Relaxed crystal structures

Pb4TiO6 (Cc), relaxed in HSE06:
{"group": "Cc", "cell": {"a": 10.496, "b": 6.837, "c": 12.672, "beta": 106.41}, "sites": [["Pb", "4a", 0, 0.1704, 0], ["Pb", "4a", 0.0912, 0.3302, 0.3193], ["Pb", "4a", 0.2377, 0.2271, 0.646], ["Pb", "4a", 0.362, 0.1808, 0.9805], ["Ti", "4a", 0.3634, 0.2577, 0.2412], ["O", "4a", 0.0043, 0.3692, 0.8328], ["O", "4a", 0.0771, 0.2684, 0.4895], ["O", "4a", 0.2259, 0.1006, 0.1834], ["O", "4a", 0.3123, 0.4114, 0.3423], ["O", "4a", 0.3997, 0.3831, 0.1262], ["O", "4a", 0.3896, 0.1127, 0.5665]]}
